Relaxed structures from a DFT study of P at the Σ9 (114)[1-10] symmetric tilt grain boundary in fcc Ir

They can include metastable forms and reference structures, such as a clean host or a free molecule. Learned potentials proposed many of the starting structures, and made any amorphous part.

A periodic cell (Ir199P), relaxed in r2SCAN with the first 36 atoms held:
200
Lattice="10.8752 0 0 5.4376 11.5349 0 0 0 23.2829" pbc="T T T"
Ir 4.758 9.458 0.509
Ir 7.477 9.458 0.509
Ir 10.196 9.458 0.509
Ir 12.914 9.458 0.509
Ir 3.399 4.571 0.567
Ir 6.117 4.571 0.567
Ir 8.836 4.571 0.567
Ir 11.555 4.571 0.567
Ir 0.68 0.226 0.78
Ir 3.399 0.226 0.78
Ir 6.117 0.226 0.78
Ir 8.836 0.226 0.78
Ir 6.117 7.232 1.702
Ir 8.836 7.232 1.702
Ir 11.555 7.232 1.702
Ir 14.274 7.232 1.702
Ir 2.039 2.496 1.785
Ir 4.758 2.496 1.785
Ir 7.477 2.496 1.785
Ir 10.196 2.496 1.785
Ir 4.758 4.405 21.476
Ir 7.477 4.405 21.476
Ir 10.196 4.405 21.476
Ir 12.914 4.405 21.476
Ir 6.117 8.802 21.663
Ir 8.836 8.802 21.663
Ir 11.555 8.802 21.663
Ir 14.274 8.802 21.663
Ir 2.039 1.825 22.407
Ir 4.758 1.825 22.407
Ir 7.477 1.825 22.407
Ir 10.196 1.825 22.407
Ir 4.758 6.691 22.827
Ir 7.477 6.691 22.827
Ir 10.196 6.691 22.827
Ir 12.914 6.691 22.827
Ir 6.118 9.689 2.723
Ir 8.837 9.693 2.721
Ir 11.556 9.691 2.722
Ir 14.275 9.693 2.721
Ir 4.758 5.188 2.886
Ir 7.479 5.188 2.886
Ir 10.197 5.188 2.886
Ir 12.915 5.188 2.886
Ir 0.679 0.718 3.386
Ir 3.394 0.718 3.387
Ir 6.117 0.714 3.384
Ir 8.839 0.719 3.386
Ir 4.757 7.763 3.962
Ir 7.479 7.763 3.962
Ir 10.197 7.763 3.962
Ir 12.915 7.763 3.963
Ir 3.393 3.277 4.198
Ir 6.118 3.27 4.181
Ir 8.844 3.277 4.2
Ir 11.556 3.274 4.192
Ir 7.48 10.373 4.889
Ir 10.197 10.378 4.887
Ir 12.914 10.379 4.887
Ir 15.632 10.374 4.889
Ir 3.393 5.843 5.219
Ir 6.118 5.839 5.208
Ir 8.844 5.843 5.219
Ir 11.556 5.834 5.217
Ir 2.035 1.369 5.624
Ir 4.756 1.37 5.62
Ir 7.483 1.37 5.62
Ir 10.204 1.369 5.625
Ir 6.119 8.442 6.213
Ir 8.842 8.433 6.214
Ir 11.556 8.431 6.213
Ir 14.271 8.433 6.214
Ir 2.019 3.897 6.491
Ir 4.759 3.895 6.463
Ir 7.476 3.895 6.463
Ir 10.218 3.897 6.492
Ir 6.119 10.97 7.135
Ir 8.835 10.972 7.13
Ir 11.557 10.976 7.128
Ir 14.279 10.972 7.13
Ir 4.756 6.511 7.494
Ir 7.481 6.511 7.494
Ir 10.212 6.5 7.51
Ir 12.9 6.5 7.509
Ir 3.389 1.957 7.889
Ir 6.118 1.956 7.895
Ir 8.847 1.958 7.889
Ir 11.556 1.963 7.924
Ir 4.76 9.045 8.511
Ir 7.476 9.044 8.511
Ir 10.187 9.07 8.502
Ir 12.924 9.071 8.502
Ir 3.39 4.565 8.645
Ir 6.117 4.567 8.633
Ir 8.845 4.565 8.645
Ir 11.557 4.66 8.995
Ir 2.04 0.08 9.437
Ir 4.756 0.099 9.429
Ir 7.484 0.099 9.429
Ir 10.201 0.08 9.437
Ir 3.408 7.125 9.826
Ir 6.118 7.133 9.825
Ir 8.828 7.126 9.826
Ir 11.557 7.224 9.822
Ir 2.07 2.684 10.034
Ir 4.761 2.716 10.019
Ir 7.475 2.717 10.019
Ir 10.167 2.684 10.034
Ir 6.12 9.686 10.768
Ir 8.845 9.693 10.764
Ir 11.557 9.746 10.756
Ir 14.27 9.692 10.764
Ir 3.462 4.828 11.165
Ir 8.779 4.831 11.166
Ir 6.119 4.857 11.181
P 11.542 5.252 11.309
Ir 11.555 1.974 12.119
Ir 3.399 2.073 12.152
Ir 6.118 2.076 12.151
Ir 8.836 2.069 12.152
Ir 12.937 6.946 12.202
Ir 4.756 6.978 12.209
Ir 7.477 6.978 12.209
Ir 10.171 6.957 12.204
Ir 7.487 11.279 12.412
Ir 10.195 11.304 12.424
Ir 12.919 11.303 12.423
Ir 15.627 11.277 12.412
Ir 4.765 4.299 13.348
Ir 7.472 4.299 13.347
Ir 10.224 4.3 13.254
Ir 12.885 4.301 13.25
Ir 6.117 9.033 13.44
Ir 11.556 9.046 13.425
Ir 14.28 9.061 13.449
Ir 8.829 9.062 13.45
Ir 2.032 1.845 14.349
Ir 10.202 1.845 14.35
Ir 4.759 1.84 14.364
Ir 7.475 1.841 14.364
Ir 3.402 6.347 14.521
Ir 6.118 6.343 14.52
Ir 8.834 6.347 14.521
Ir 11.556 6.335 14.528
Ir 7.477 10.821 15.028
Ir 10.199 10.819 15.027
Ir 12.913 10.819 15.027
Ir 15.634 10.821 15.028
Ir 3.39 3.773 15.577
Ir 6.118 3.764 15.602
Ir 8.843 3.772 15.579
Ir 11.555 3.773 15.563
Ir 4.756 8.261 15.819
Ir 7.479 8.261 15.82
Ir 10.199 8.262 15.813
Ir 12.911 8.262 15.814
Ir 0.679 1.153 16.522
Ir 3.393 1.157 16.523
Ir 6.117 1.157 16.534
Ir 8.842 1.157 16.523
Ir 4.757 5.694 16.84
Ir 7.478 5.694 16.84
Ir 10.197 5.691 16.834
Ir 12.914 5.691 16.834
Ir 6.118 10.164 17.261
Ir 8.837 10.169 17.265
Ir 11.556 10.167 17.264
Ir 14.274 10.169 17.265
Ir 2.035 3.097 17.843
Ir 4.748 3.099 17.835
Ir 7.487 3.099 17.836
Ir 10.199 3.097 17.843
Ir 6.116 7.638 18.1
Ir 8.837 7.639 18.098
Ir 11.554 7.638 18.098
Ir 14.272 7.639 18.098
Ir 2.038 0.565 18.777
Ir 4.756 0.565 18.774
Ir 7.478 0.565 18.774
Ir 10.196 0.565 18.777
Ir 3.398 5.015 19.127
Ir 6.117 5.014 19.127
Ir 8.837 5.015 19.127
Ir 11.555 5.016 19.127
Ir 4.758 9.578 19.542
Ir 7.477 9.577 19.542
Ir 10.196 9.58 19.543
Ir 12.915 9.579 19.543
Ir 6.117 2.493 20.147
Ir 3.398 2.491 20.156
Ir 8.835 2.49 20.156
Ir 11.554 2.49 20.154
Ir 4.756 6.953 20.276
Ir 7.476 6.953 20.277
Ir 10.195 6.955 20.277
Ir 12.913 6.955 20.277
Ir 6.117 11.438 21.078
Ir 8.835 11.438 21.08
Ir 11.555 11.439 21.077
Ir 14.274 11.438 21.079

A periodic cell (Ir199P), relaxed in r2SCAN with the first 36 atoms held:
200
Lattice="10.8752 0 0 5.4376 11.5349 0 0 0 23.2829" pbc="T T T"
Ir 4.758 9.458 0.509
Ir 7.477 9.458 0.509
Ir 10.196 9.458 0.509
Ir 12.914 9.458 0.509
Ir 3.399 4.571 0.567
Ir 6.117 4.571 0.567
Ir 8.836 4.571 0.567
Ir 11.555 4.571 0.567
Ir 0.68 0.226 0.78
Ir 3.399 0.226 0.78
Ir 6.117 0.226 0.78
Ir 8.836 0.226 0.78
Ir 6.117 7.232 1.702
Ir 8.836 7.232 1.702
Ir 11.555 7.232 1.702
Ir 14.274 7.232 1.702
Ir 2.039 2.496 1.785
Ir 4.758 2.496 1.785
Ir 7.477 2.496 1.785
Ir 10.196 2.496 1.785
Ir 4.758 4.405 21.476
Ir 7.477 4.405 21.476
Ir 10.196 4.405 21.476
Ir 12.914 4.405 21.476
Ir 6.117 8.802 21.663
Ir 8.836 8.802 21.663
Ir 11.555 8.802 21.663
Ir 14.274 8.802 21.663
Ir 2.039 1.825 22.407
Ir 4.758 1.825 22.407
Ir 7.477 1.825 22.407
Ir 10.196 1.825 22.407
Ir 4.758 6.691 22.827
Ir 7.477 6.691 22.827
Ir 10.196 6.691 22.827
Ir 12.914 6.691 22.827
Ir 6.119 9.7 2.718
Ir 8.839 9.701 2.718
Ir 11.556 9.702 2.719
Ir 14.274 9.702 2.718
Ir 4.759 5.199 2.885
Ir 7.479 5.197 2.883
Ir 10.196 5.195 2.884
Ir 12.915 5.194 2.883
Ir 0.681 0.724 3.383
Ir 3.4 0.721 3.384
Ir 6.119 0.725 3.384
Ir 8.837 0.723 3.381
Ir 4.754 7.786 3.969
Ir 7.484 7.783 3.968
Ir 10.196 7.774 3.956
Ir 12.916 7.776 3.956
Ir 3.403 3.278 4.171
Ir 6.119 3.281 4.176
Ir 8.837 3.278 4.173
Ir 11.558 3.282 4.175
Ir 7.48 10.39 4.886
Ir 10.199 10.388 4.888
Ir 12.912 10.391 4.888
Ir 15.634 10.393 4.883
Ir 3.397 5.851 5.204
Ir 6.118 5.857 5.209
Ir 8.839 5.852 5.206
Ir 11.556 5.854 5.212
Ir 2.041 1.378 5.609
Ir 4.761 1.379 5.616
Ir 7.48 1.382 5.61
Ir 10.204 1.38 5.608
Ir 6.119 8.454 6.202
Ir 8.841 8.454 6.21
Ir 11.557 8.451 6.207
Ir 14.275 8.458 6.208
Ir 2.047 3.897 6.454
Ir 4.759 3.909 6.451
Ir 7.477 3.912 6.451
Ir 10.189 3.9 6.454
Ir 6.121 10.991 7.13
Ir 8.84 10.988 7.142
Ir 14.275 10.991 7.138
Ir 11.552 10.971 7.164
Ir 4.76 6.541 7.495
Ir 7.482 6.54 7.497
Ir 10.208 6.545 7.516
Ir 12.91 6.532 7.49
Ir 3.399 1.976 7.885
Ir 6.118 1.968 7.894
Ir 8.848 1.984 7.878
Ir 11.564 1.982 7.886
Ir 4.768 9.069 8.504
Ir 7.478 9.061 8.51
Ir 10.183 9.075 8.521
Ir 12.925 9.071 8.479
Ir 3.399 4.601 8.633
Ir 6.12 4.59 8.627
Ir 8.838 4.593 8.627
Ir 11.557 4.587 8.625
Ir 2.044 0.116 9.431
Ir 4.779 0.121 9.42
Ir 10.197 0.136 9.406
Ir 7.467 0.152 9.379
Ir 3.422 7.118 9.814
Ir 6.12 7.157 9.848
Ir 8.838 7.181 9.855
Ir 11.549 7.204 9.886
Ir 2.045 2.742 10.009
Ir 4.765 2.748 10.013
Ir 10.195 2.748 10.01
Ir 7.475 2.752 10.012
Ir 8.82 9.75 10.73
Ir 14.287 9.747 10.738
Ir 6.114 9.74 10.753
Ir 3.402 4.825 11.19
Ir 6.122 4.847 11.18
Ir 11.547 4.822 11.188
Ir 8.836 4.851 11.178
P 12.27 8.857 11.321
Ir 6.11 2.042 12.131
Ir 3.402 2.079 12.144
Ir 8.833 2.079 12.137
Ir 11.555 2.11 12.149
Ir 4.783 6.947 12.218
Ir 7.48 6.956 12.225
Ir 10.161 6.907 12.255
Ir 12.942 6.874 12.268
Ir 10.194 11.294 12.338
Ir 7.468 11.319 12.412
Ir 12.896 11.333 12.395
Ir 15.641 11.33 12.418
Ir 2.039 4.249 13.349
Ir 4.765 4.291 13.344
Ir 7.478 4.297 13.342
Ir 10.188 4.285 13.348
Ir 6.122 9.04 13.419
Ir 8.846 9.092 13.352
Ir 11.539 9.046 13.47
Ir 14.31 9.027 13.467
Ir 7.473 1.819 14.348
Ir 2.043 1.804 14.362
Ir 4.76 1.826 14.359
Ir 10.191 1.821 14.357
Ir 3.401 6.32 14.539
Ir 6.121 6.334 14.536
Ir 8.832 6.329 14.542
Ir 11.551 6.301 14.558
Ir 7.482 10.803 15.025
Ir 10.199 10.806 15.01
Ir 12.914 10.813 15.032
Ir 15.631 10.803 15.02
Ir 3.399 3.749 15.601
Ir 6.119 3.746 15.6
Ir 8.833 3.747 15.6
Ir 11.555 3.746 15.602
Ir 10.186 8.248 15.827
Ir 4.758 8.252 15.825
Ir 7.478 8.252 15.825
Ir 12.913 8.252 15.828
Ir 0.68 1.141 16.532
Ir 3.401 1.144 16.532
Ir 6.114 1.144 16.528
Ir 8.834 1.149 16.531
Ir 4.763 5.674 16.85
Ir 7.472 5.67 16.855
Ir 10.195 5.678 16.851
Ir 12.918 5.674 16.856
Ir 6.117 10.153 17.262
Ir 8.838 10.153 17.26
Ir 11.555 10.159 17.265
Ir 14.275 10.159 17.266
Ir 2.038 3.084 17.854
Ir 4.758 3.083 17.854
Ir 7.476 3.084 17.855
Ir 10.196 3.083 17.854
Ir 6.116 7.627 18.102
Ir 8.832 7.627 18.105
Ir 11.553 7.629 18.1
Ir 14.272 7.629 18.1
Ir 2.037 0.555 18.779
Ir 4.757 0.555 18.78
Ir 7.476 0.557 18.78
Ir 10.194 0.556 18.778
Ir 3.399 5.006 19.136
Ir 6.117 5.003 19.141
Ir 8.835 5.007 19.134
Ir 11.556 5.006 19.133
Ir 4.758 9.572 19.543
Ir 7.477 9.571 19.541
Ir 10.196 9.572 19.543
Ir 12.913 9.572 19.542
Ir 3.397 2.485 20.16
Ir 6.116 2.484 20.163
Ir 8.835 2.484 20.161
Ir 11.553 2.485 20.161
Ir 7.477 6.949 20.281
Ir 10.194 6.947 20.281
Ir 4.757 6.952 20.277
Ir 12.912 6.952 20.277
Ir 6.116 11.435 21.081
Ir 8.835 11.434 21.08
Ir 11.554 11.433 21.081
Ir 14.273 11.434 21.083

A periodic cell (Ir199P), relaxed in r2SCAN with the first 36 atoms held:
200
Lattice="10.8752 0 0 5.4376 11.5349 0 0 0 23.2829" pbc="T T T"
Ir 4.758 9.458 0.509
Ir 7.477 9.458 0.509
Ir 10.196 9.458 0.509
Ir 12.914 9.458 0.509
Ir 3.399 4.571 0.567
Ir 6.117 4.571 0.567
Ir 8.836 4.571 0.567
Ir 11.555 4.571 0.567
Ir 0.68 0.226 0.78
Ir 3.399 0.226 0.78
Ir 6.117 0.226 0.78
Ir 8.836 0.226 0.78
Ir 6.117 7.232 1.702
Ir 8.836 7.232 1.702
Ir 11.555 7.232 1.702
Ir 14.274 7.232 1.702
Ir 2.039 2.496 1.785
Ir 4.758 2.496 1.785
Ir 7.477 2.496 1.785
Ir 10.196 2.496 1.785
Ir 4.758 4.405 21.476
Ir 7.477 4.405 21.476
Ir 10.196 4.405 21.476
Ir 12.914 4.405 21.476
Ir 6.117 8.802 21.663
Ir 8.836 8.802 21.663
Ir 11.555 8.802 21.663
Ir 14.274 8.802 21.663
Ir 2.039 1.825 22.407
Ir 4.758 1.825 22.407
Ir 7.477 1.825 22.407
Ir 10.196 1.825 22.407
Ir 4.758 6.691 22.827
Ir 7.477 6.691 22.827
Ir 10.196 6.691 22.827
Ir 12.914 6.691 22.827
Ir 6.116 9.695 2.717
Ir 8.835 9.695 2.718
Ir 11.548 9.693 2.727
Ir 14.277 9.692 2.729
Ir 4.757 5.188 2.874
Ir 7.476 5.196 2.881
Ir 10.196 5.188 2.877
Ir 12.915 5.187 2.873
Ir 0.678 0.717 3.384
Ir 3.398 0.718 3.384
Ir 6.119 0.721 3.378
Ir 8.831 0.72 3.379
Ir 4.765 7.77 3.966
Ir 7.476 7.773 3.966
Ir 10.188 7.769 3.963
Ir 12.912 7.766 3.964
Ir 3.399 3.272 4.176
Ir 6.121 3.274 4.172
Ir 8.833 3.273 4.171
Ir 11.555 3.272 4.178
Ir 7.474 10.383 4.886
Ir 10.198 10.38 4.875
Ir 12.912 10.381 4.887
Ir 15.628 10.378 4.876
Ir 3.399 5.845 5.194
Ir 6.112 5.832 5.199
Ir 8.836 5.83 5.2
Ir 11.553 5.841 5.19
Ir 2.038 1.372 5.629
Ir 4.761 1.371 5.617
Ir 7.475 1.369 5.623
Ir 10.195 1.367 5.617
Ir 11.549 8.448 6.21
Ir 14.275 8.449 6.208
Ir 6.129 8.46 6.228
Ir 8.827 8.458 6.222
Ir 2.038 3.903 6.454
Ir 4.758 3.902 6.453
Ir 7.47 3.884 6.459
Ir 10.19 3.896 6.453
Ir 6.112 11.005 7.13
Ir 8.839 11 7.117
Ir 11.546 10.973 7.133
Ir 14.274 10.973 7.127
Ir 4.762 6.528 7.481
Ir 7.476 6.521 7.478
Ir 10.192 6.521 7.478
Ir 12.915 6.524 7.476
Ir 6.103 1.936 7.915
Ir 8.837 1.94 7.905
Ir 3.399 1.991 7.874
Ir 11.548 1.976 7.882
Ir 4.76 9.068 8.508
Ir 10.199 9.051 8.507
Ir 12.913 9.059 8.515
Ir 7.482 9.15 8.546
Ir 3.396 4.593 8.632
Ir 6.115 4.578 8.633
Ir 8.832 4.571 8.626
Ir 11.557 4.585 8.629
Ir 4.652 0.091 9.436
Ir 10.208 0.097 9.417
Ir 7.469 0.095 9.451
Ir 8.849 7.045 9.767
Ir 3.4 7.141 9.821
Ir 6.112 7.109 9.791
Ir 11.565 7.131 9.817
Ir 2.035 2.728 9.999
Ir 4.738 2.743 10.013
Ir 7.472 2.735 10.01
Ir 10.211 2.735 10.008
P 7.7 11.133 9.999
Ir 6.055 9.593 10.835
Ir 11.573 9.687 10.781
Ir 14.26 9.706 10.773
Ir 8.915 9.408 10.943
Ir 8.841 4.835 11.187
Ir 3.401 4.87 11.18
Ir 6.124 4.862 11.187
Ir 11.562 4.864 11.18
Ir 3.389 2.087 12.142
Ir 6.114 2.094 12.142
Ir 8.838 2.102 12.144
Ir 11.565 2.072 12.137
Ir 7.499 7.094 12.129
Ir 4.76 6.962 12.206
Ir 10.213 6.958 12.204
Ir 12.921 6.989 12.202
Ir 7.474 11.292 12.408
Ir 10.206 11.317 12.416
Ir 12.911 11.317 12.406
Ir 15.624 11.32 12.415
Ir 2.043 4.296 13.335
Ir 4.767 4.298 13.338
Ir 7.48 4.288 13.339
Ir 10.199 4.292 13.339
Ir 14.277 9.048 13.445
Ir 11.563 9.052 13.446
Ir 6.119 9.039 13.5
Ir 8.848 8.992 13.583
Ir 2.04 1.815 14.348
Ir 4.758 1.82 14.351
Ir 7.477 1.825 14.354
Ir 10.198 1.823 14.354
Ir 3.402 6.343 14.514
Ir 6.125 6.346 14.502
Ir 8.837 6.341 14.512
Ir 11.564 6.34 14.515
Ir 10.2 10.817 15.04
Ir 12.917 10.819 15.03
Ir 15.636 10.817 15.032
Ir 7.482 10.816 15.079
Ir 3.401 3.749 15.592
Ir 6.119 3.756 15.596
Ir 8.838 3.758 15.596
Ir 11.558 3.751 15.594
Ir 4.76 8.259 15.827
Ir 7.477 8.251 15.838
Ir 10.205 8.257 15.838
Ir 12.918 8.258 15.825
Ir 0.681 1.154 16.535
Ir 3.4 1.153 16.535
Ir 6.121 1.158 16.535
Ir 8.836 1.155 16.533
Ir 4.761 5.686 16.833
Ir 7.479 5.687 16.839
Ir 10.199 5.686 16.836
Ir 12.918 5.684 16.835
Ir 6.116 10.162 17.277
Ir 8.844 10.164 17.286
Ir 11.56 10.163 17.269
Ir 14.276 10.162 17.266
Ir 2.041 3.091 17.852
Ir 4.761 3.091 17.854
Ir 7.479 3.094 17.852
Ir 10.196 3.091 17.853
Ir 6.115 7.628 18.107
Ir 8.839 7.629 18.107
Ir 11.56 7.629 18.107
Ir 14.275 7.63 18.103
Ir 2.04 0.561 18.783
Ir 4.761 0.561 18.782
Ir 7.478 0.56 18.779
Ir 10.195 0.56 18.781
Ir 3.402 5.015 19.122
Ir 6.12 5.015 19.127
Ir 8.837 5.014 19.129
Ir 11.556 5.016 19.123
Ir 4.759 9.574 19.544
Ir 7.477 9.575 19.548
Ir 10.198 9.573 19.544
Ir 12.916 9.573 19.544
Ir 3.398 2.489 20.161
Ir 6.117 2.489 20.161
Ir 8.836 2.489 20.161
Ir 11.555 2.49 20.16
Ir 4.756 6.949 20.284
Ir 12.917 6.946 20.285
Ir 7.477 6.952 20.281
Ir 10.198 6.952 20.282
Ir 6.117 11.436 21.082
Ir 8.836 11.436 21.083
Ir 11.555 11.435 21.081
Ir 14.274 11.435 21.081

A periodic cell (Ir199P), relaxed in r2SCAN with the first 36 atoms held:
200
Lattice="10.8752 0 0 5.4376 11.5349 0 0 0 23.2829" pbc="T T T"
Ir 4.758 9.458 0.509
Ir 7.477 9.458 0.509
Ir 10.196 9.458 0.509
Ir 12.914 9.458 0.509
Ir 3.399 4.571 0.567
Ir 6.117 4.571 0.567
Ir 8.836 4.571 0.567
Ir 11.555 4.571 0.567
Ir 0.68 0.226 0.78
Ir 3.399 0.226 0.78
Ir 6.117 0.226 0.78
Ir 8.836 0.226 0.78
Ir 6.117 7.232 1.702
Ir 8.836 7.232 1.702
Ir 11.555 7.232 1.702
Ir 14.274 7.232 1.702
Ir 2.039 2.496 1.785
Ir 4.758 2.496 1.785
Ir 7.477 2.496 1.785
Ir 10.196 2.496 1.785
Ir 4.758 4.405 21.476
Ir 7.477 4.405 21.476
Ir 10.196 4.405 21.476
Ir 12.914 4.405 21.476
Ir 6.117 8.802 21.663
Ir 8.836 8.802 21.663
Ir 11.555 8.802 21.663
Ir 14.274 8.802 21.663
Ir 2.039 1.825 22.407
Ir 4.758 1.825 22.407
Ir 7.477 1.825 22.407
Ir 10.196 1.825 22.407
Ir 4.758 6.691 22.827
Ir 7.477 6.691 22.827
Ir 10.196 6.691 22.827
Ir 12.914 6.691 22.827
Ir 6.117 9.697 2.728
Ir 8.831 9.697 2.729
Ir 11.555 9.693 2.729
Ir 14.28 9.697 2.729
Ir 4.762 5.189 2.867
Ir 7.474 5.188 2.868
Ir 10.197 5.182 2.87
Ir 12.914 5.181 2.87
Ir 0.679 0.712 3.388
Ir 3.377 0.722 3.394
Ir 6.118 0.712 3.367
Ir 8.856 0.722 3.394
Ir 4.756 7.765 3.966
Ir 7.479 7.765 3.965
Ir 10.191 7.77 3.962
Ir 12.92 7.771 3.962
Ir 3.4 3.275 4.171
Ir 6.119 3.272 4.177
Ir 8.837 3.275 4.172
Ir 11.556 3.272 4.195
Ir 7.47 10.395 4.909
Ir 10.193 10.382 4.891
Ir 12.917 10.382 4.891
Ir 15.642 10.394 4.909
Ir 3.405 5.832 5.182
Ir 6.118 5.827 5.191
Ir 8.83 5.833 5.183
Ir 11.555 5.835 5.182
Ir 2.052 1.393 5.63
Ir 4.761 1.361 5.61
Ir 7.477 1.36 5.611
Ir 10.184 1.393 5.63
Ir 11.555 8.444 6.205
Ir 6.118 8.474 6.231
Ir 8.829 8.454 6.208
Ir 14.282 8.455 6.208
Ir 2.03 3.89 6.455
Ir 4.754 3.878 6.451
Ir 7.48 3.877 6.451
Ir 10.204 3.891 6.455
Ir 8.838 10.976 7.17
Ir 11.556 10.951 7.165
Ir 14.274 10.977 7.17
Ir 6.118 11.122 7.185
Ir 10.196 6.513 7.448
Ir 12.916 6.513 7.448
Ir 4.761 6.511 7.458
Ir 7.476 6.511 7.458
Ir 6.118 1.919 7.926
Ir 3.463 1.977 7.857
Ir 8.772 1.977 7.857
Ir 4.749 9.017 8.525
Ir 7.487 9.017 8.525
Ir 10.195 9.039 8.519
Ir 12.915 9.038 8.519
P 0.683 1.385 8.63
Ir 3.385 4.566 8.614
Ir 6.117 4.566 8.624
Ir 8.85 4.565 8.615
Ir 11.555 4.585 8.601
Ir 4.753 0.047 9.488
Ir 7.487 0.047 9.491
Ir 3.391 7.044 9.745
Ir 6.118 7.036 9.744
Ir 8.845 7.043 9.744
Ir 7.531 11.433 9.677
Ir 15.583 11.433 9.675
Ir 11.556 7.071 9.766
Ir 2.046 2.699 9.955
Ir 4.748 2.74 10.021
Ir 7.487 2.74 10.021
Ir 10.191 2.7 9.954
Ir 11.557 9.608 10.796
Ir 8.882 9.449 10.895
Ir 6.119 9.48 10.871
Ir 14.233 9.45 10.894
Ir 3.4 4.866 11.187
Ir 6.119 4.866 11.194
Ir 8.837 4.865 11.187
Ir 11.556 4.854 11.177
Ir 6.118 2.027 12.126
Ir 3.391 2.062 12.133
Ir 8.846 2.06 12.131
Ir 11.555 2.07 12.134
Ir 4.756 7.131 12.111
Ir 7.481 7.133 12.111
Ir 10.197 7.057 12.142
Ir 12.915 7.058 12.142
Ir 7.49 11.264 12.403
Ir 10.197 11.276 12.391
Ir 12.918 11.276 12.391
Ir 15.625 11.264 12.403
Ir 2.04 4.268 13.323
Ir 4.761 4.269 13.325
Ir 7.477 4.27 13.325
Ir 10.197 4.269 13.323
Ir 11.556 9.048 13.503
Ir 6.119 9.044 13.552
Ir 8.845 9.03 13.561
Ir 14.268 9.031 13.56
Ir 2.037 1.799 14.34
Ir 4.755 1.806 14.34
Ir 7.48 1.807 14.34
Ir 10.198 1.799 14.341
Ir 3.4 6.335 14.474
Ir 6.118 6.339 14.46
Ir 8.836 6.336 14.474
Ir 11.556 6.337 14.467
Ir 10.197 10.822 15.045
Ir 12.915 10.822 15.045
Ir 7.477 10.82 15.067
Ir 15.634 10.82 15.067
Ir 3.398 3.744 15.584
Ir 6.118 3.744 15.584
Ir 8.837 3.744 15.584
Ir 11.555 3.742 15.583
Ir 4.76 8.246 15.833
Ir 7.476 8.246 15.834
Ir 10.199 8.246 15.829
Ir 12.913 8.246 15.828
Ir 0.68 1.153 16.536
Ir 3.402 1.156 16.534
Ir 6.118 1.159 16.535
Ir 8.833 1.156 16.534
Ir 4.76 5.681 16.811
Ir 7.476 5.681 16.812
Ir 10.197 5.681 16.813
Ir 12.915 5.681 16.813
Ir 6.118 10.155 17.287
Ir 8.84 10.156 17.28
Ir 11.556 10.158 17.274
Ir 14.271 10.156 17.281
Ir 2.041 3.09 17.851
Ir 4.758 3.092 17.851
Ir 7.478 3.092 17.851
Ir 10.196 3.091 17.851
Ir 6.117 7.618 18.105
Ir 8.837 7.62 18.102
Ir 11.555 7.62 18.104
Ir 14.272 7.62 18.102
Ir 2.039 0.558 18.78
Ir 4.758 0.558 18.78
Ir 7.477 0.558 18.78
Ir 10.196 0.558 18.78
Ir 3.4 5.019 19.112
Ir 6.118 5.018 19.114
Ir 8.835 5.018 19.112
Ir 11.555 5.02 19.107
Ir 4.757 9.569 19.545
Ir 7.478 9.569 19.545
Ir 10.196 9.569 19.543
Ir 12.914 9.569 19.543
Ir 3.398 2.489 20.16
Ir 6.117 2.49 20.158
Ir 8.836 2.49 20.159
Ir 11.555 2.491 20.157
Ir 4.757 6.945 20.284
Ir 7.478 6.946 20.284
Ir 10.197 6.943 20.285
Ir 12.914 6.943 20.285
Ir 6.117 11.434 21.087
Ir 8.836 11.434 21.079
Ir 11.555 11.434 21.079
Ir 14.274 11.434 21.081
